Relaxed structures from a DFT study of an adatom of F on free-standing monolayer 2H-WSe2

They can include metastable forms and reference structures, such as a clean host or a free molecule. Learned potentials proposed many of the starting structures, and made any amorphous part.

A slab (FSe72W36, charge +1), relaxed in rev-vdW-DF2:
109
Lattice="19.8263 0 0 -9.9132 17.1701 0 0 0 19" pbc="T T F"
Se 3.329 1.905 7.042
Se 16.497 1.905 7.042
Se -1.662 4.793 7.042
Se 1.662 4.793 7.042
Se 8.263 4.772 7.049
Se 11.563 4.772 7.049
Se 6.612 7.632 7.049
Se 13.215 7.632 7.049
Se 8.262 10.49 7.049
Se 11.565 10.49 7.049
Se -8.246 16.196 7.042
Se 8.246 16.196 7.042
Se 0 1.908 7.134
Se 6.618 1.909 7.051
Se 9.913 1.908 7.052
Se 13.208 1.909 7.051
Se 4.96 4.772 7.061
Se 14.866 4.772 7.061
Se -3.31 7.64 7.051
Se 0 7.633 7.062
Se 3.31 7.64 7.051
Se 9.913 7.631 7.05
Se -4.957 10.493 7.052
Se -1.653 10.494 7.05
Se 1.652 10.495 7.051
Se 4.957 10.493 7.052
Se -6.605 13.346 7.05
Se 6.604 13.346 7.051
Se -3.304 13.354 7.05
Se 0 13.355 7.052
Se 3.303 13.354 7.05
Se 9.913 13.351 7.06
Se -4.956 16.216 7.062
Se -1.651 16.216 7.05
Se 1.651 16.216 7.05
Se 4.955 16.216 7.062
W 3.297 0.004 8.741
W 6.616 0.004 8.735
W 9.913 -0.001 8.733
W 13.209 0.004 8.736
W 16.528 0.004 8.741
W 1.75 2.919 8.741
W 4.97 2.854 8.738
W 8.264 2.866 8.734
W 11.562 2.866 8.734
W 14.855 2.854 8.738
W 18.076 2.918 8.741
W -3.304 5.74 8.738
W 0 5.716 8.741
W 3.304 5.74 8.739
W 6.616 5.728 8.735
W 9.913 5.724 8.732
W 13.21 5.728 8.735
W -1.66 8.59 8.736
W 1.659 8.59 8.736
W 4.961 8.586 8.734
W 8.261 8.585 8.732
W 11.565 8.585 8.732
W 14.865 8.586 8.734
W -3.304 11.447 8.733
W 0 11.446 8.733
W 3.304 11.447 8.734
W 6.61 11.442 8.734
W 9.913 11.439 8.734
W 13.216 11.442 8.734
W -8.247 14.3 8.738
W -4.956 14.3 8.735
W -1.653 14.309 8.733
W 1.653 14.309 8.733
W 4.956 14.3 8.736
W 8.246 14.3 8.738
W 9.913 17.057 8.741
Se 0 1.908 10.145
Se 3.345 1.902 10.437
Se 6.625 1.908 10.421
Se 9.913 1.908 10.415
Se 13.201 1.908 10.421
Se 16.482 1.902 10.437
Se -1.667 4.807 10.437
Se 1.667 4.808 10.437
Se 4.966 4.775 10.414
Se 8.265 4.772 10.417
Se 11.561 4.772 10.417
Se 14.86 4.775 10.414
Se -3.312 7.645 10.421
Se 0 7.64 10.413
Se 3.312 7.646 10.422
Se 6.613 7.634 10.417
Se 9.913 7.631 10.414
Se 13.213 7.634 10.417
Se -4.957 10.493 10.415
Se -1.652 10.497 10.418
Se 1.652 10.497 10.418
Se 4.957 10.493 10.415
Se 8.261 10.489 10.417
Se 11.565 10.489 10.417
Se -6.6 13.341 10.421
Se 6.6 13.341 10.421
Se 9.913 13.343 10.414
Se -3.302 13.353 10.417
Se 0 13.355 10.414
Se 3.301 13.353 10.418
Se -8.236 16.184 10.437
Se -4.95 16.212 10.413
Se -1.649 16.215 10.417
Se 1.649 16.215 10.418
Se 4.949 16.212 10.413
Se 8.235 16.185 10.438
F -0.002 1.911 11.958

A slab (FSe72W36, net moment 1 μB), relaxed in rev-vdW-DF2:
109
Lattice="19.8263 0 0 -9.9132 17.1701 0 0 0 19" pbc="T T F"
Se 0.007 1.904 6.947
Se 13.211 1.908 6.949
Se 16.514 1.907 6.935
Se -1.655 4.777 6.935
Se 11.559 4.771 6.949
Se 14.865 4.773 6.946
Se -3.307 7.637 6.949
Se 13.213 7.636 6.949
Se 3.294 1.907 6.964
Se 6.608 1.904 6.951
Se 9.91 1.907 6.951
Se 1.652 4.761 6.968
Se 4.951 4.772 6.955
Se 8.255 4.771 6.954
Se 0.001 7.629 6.96
Se 3.3 7.63 6.962
Se 6.604 7.634 6.957
Se 9.908 7.634 6.953
Se -4.958 10.496 6.951
Se -1.652 10.494 6.955
Se 1.652 10.494 6.959
Se 4.954 10.494 6.962
Se 8.256 10.495 6.957
Se 11.561 10.497 6.954
Se -6.606 13.357 6.95
Se -3.305 13.358 6.955
Se 0 13.355 6.957
Se 3.303 13.354 6.959
Se 6.608 13.359 6.961
Se 9.908 13.358 6.955
Se -8.266 16.226 6.964
Se -4.96 16.218 6.954
Se -1.655 16.215 6.955
Se 1.651 16.216 6.955
Se 4.959 16.217 6.96
Se 8.268 16.221 6.967
W 3.306 -0.001 8.642
W 6.606 -0.001 8.636
W 9.911 0 8.635
W 13.215 0.004 8.635
W 16.529 0.008 8.638
W 4.961 2.863 8.632
W 8.258 2.861 8.633
W 11.562 2.864 8.631
W 14.867 2.861 8.625
W 18.167 2.866 8.597
W -3.305 5.726 8.625
W -0.003 5.714 8.638
W 3.3 5.721 8.644
W 6.603 5.726 8.636
W 9.91 5.725 8.632
W 13.213 5.726 8.627
W -1.657 8.585 8.635
W 1.65 8.588 8.641
W 4.953 8.584 8.641
W 8.258 8.587 8.637
W 11.562 8.587 8.632
W 14.866 8.587 8.631
W -6.609 11.45 8.632
W -3.306 11.449 8.635
W -0.002 11.447 8.639
W 3.302 11.448 8.642
W 6.608 11.45 8.641
W 9.908 11.45 8.636
W -8.26 14.304 8.631
W -4.958 14.311 8.636
W -1.652 14.308 8.637
W 1.652 14.31 8.639
W 4.953 14.309 8.641
W 8.261 14.314 8.643
W 0.005 0.023 8.659
W 1.635 2.846 8.659
Se 3.314 1.909 10.322
Se 6.607 1.907 10.317
Se 9.911 1.91 10.314
Se 13.217 1.913 10.312
Se 16.531 1.921 10.304
Se -1.658 4.755 10.304
Se 1.646 4.77 10.329
Se 4.956 4.764 10.321
Se 8.258 4.769 10.314
Se 11.564 4.772 10.312
Se 14.868 4.771 10.304
Se -3.309 7.629 10.312
Se -0.007 7.627 10.317
Se 3.3 7.631 10.323
Se 6.608 7.631 10.32
Se 9.913 7.632 10.315
Se 13.215 7.632 10.312
Se -4.959 10.494 10.314
Se -1.656 10.492 10.318
Se 1.648 10.495 10.323
Se 4.955 10.494 10.322
Se 8.26 10.494 10.32
Se 11.564 10.495 10.313
Se -6.61 13.356 10.316
Se -3.306 13.356 10.317
Se -0.001 13.356 10.32
Se 3.301 13.357 10.323
Se 6.607 13.358 10.323
Se 9.917 13.358 10.32
Se -8.258 16.207 10.322
Se -4.957 16.216 10.323
Se -1.654 16.217 10.317
Se 1.651 16.22 10.317
Se 4.957 16.225 10.316
Se 8.257 16.221 10.329
Se 0.03 1.891 10.37
F 1.151 1.234 12.065

A slab (FSe72W36, charge -1), relaxed in rev-vdW-DF2:
109
Lattice="19.8263 0 0 -9.9132 17.1701 0 0 0 19" pbc="T T F"
Se 9.913 13.363 6.95
Se 0 1.904 6.963
Se 3.3 1.912 6.955
Se 6.607 1.907 6.963
Se 9.913 1.906 6.965
Se 13.219 1.907 6.963
Se 16.526 1.912 6.955
Se -1.649 4.77 6.966
Se 1.65 4.77 6.966
Se 4.954 4.771 6.964
Se 8.259 4.77 6.965
Se 11.567 4.77 6.965
Se 14.872 4.771 6.964
Se -3.302 7.632 6.968
Se 0 7.632 6.969
Se 3.302 7.632 6.968
Se 6.606 7.632 6.964
Se 9.913 7.632 6.961
Se 13.221 7.632 6.963
Se -4.954 10.495 6.965
Se -1.651 10.492 6.969
Se 1.651 10.492 6.969
Se 4.955 10.495 6.965
Se 8.255 10.494 6.953
Se 11.572 10.494 6.953
Se -6.612 13.357 6.961
Se -3.305 13.352 6.965
Se 0 13.353 6.968
Se 3.305 13.352 6.965
Se 6.612 13.357 6.961
Se -8.268 16.212 6.952
Se -4.955 16.211 6.955
Se -1.652 16.214 6.964
Se 1.652 16.214 6.964
Se 4.955 16.211 6.955
Se 8.268 16.212 6.952
W -1.65 2.86 8.642
W 1.65 2.86 8.642
W 4.952 2.861 8.64
W 8.259 2.861 8.644
W 11.566 2.861 8.644
W 14.874 2.86 8.64
W -3.302 5.723 8.646
W 0 5.724 8.648
W 3.302 5.723 8.647
W 6.607 5.725 8.645
W 9.913 5.725 8.643
W 13.22 5.725 8.645
W -4.955 8.587 8.646
W -1.651 8.586 8.65
W 4.956 8.587 8.646
W 8.26 8.589 8.638
W 11.567 8.589 8.638
W -6.609 11.449 8.64
W -3.304 11.446 8.647
W 0 11.446 8.65
W 3.304 11.447 8.647
W 6.61 11.449 8.64
W 9.913 11.456 8.621
W -4.959 14.308 8.641
W -1.653 14.307 8.646
W 1.653 14.307 8.646
W 4.959 14.308 8.641
W 8.273 14.315 8.645
W 11.554 14.314 8.645
W -6.617 17.166 8.624
W -3.308 17.167 8.64
W 0 17.168 8.645
W 3.307 17.167 8.64
W 6.617 17.165 8.624
W 9.913 17.157 8.646
W 1.652 8.586 8.65
Se 0 1.896 10.324
Se 3.297 1.893 10.317
Se 6.603 1.905 10.321
Se 9.913 1.907 10.324
Se 13.223 1.905 10.321
Se 16.529 1.893 10.317
Se -1.651 4.764 10.326
Se 1.651 4.764 10.326
Se 4.955 4.766 10.325
Se 8.26 4.77 10.324
Se 11.566 4.77 10.324
Se 14.872 4.765 10.324
Se -3.306 7.631 10.328
Se 0 7.63 10.331
Se 3.306 7.631 10.328
Se 6.612 7.636 10.324
Se 9.913 7.638 10.319
Se 13.215 7.635 10.324
Se -4.961 10.497 10.325
Se -1.653 10.494 10.33
Se 1.654 10.494 10.331
Se 4.962 10.497 10.325
Se 8.271 10.506 10.315
Se 11.556 10.506 10.315
Se -6.619 13.36 10.323
Se -3.31 13.357 10.326
Se 0 13.356 10.328
Se 3.31 13.357 10.326
Se 6.62 13.36 10.323
Se 9.913 13.37 10.339
Se -8.275 16.207 10.339
Se -4.973 16.217 10.317
Se -1.657 16.217 10.325
Se 1.657 16.217 10.325
Se 4.973 16.218 10.316
Se 8.275 16.207 10.34
F 9.908 15.252 12.05
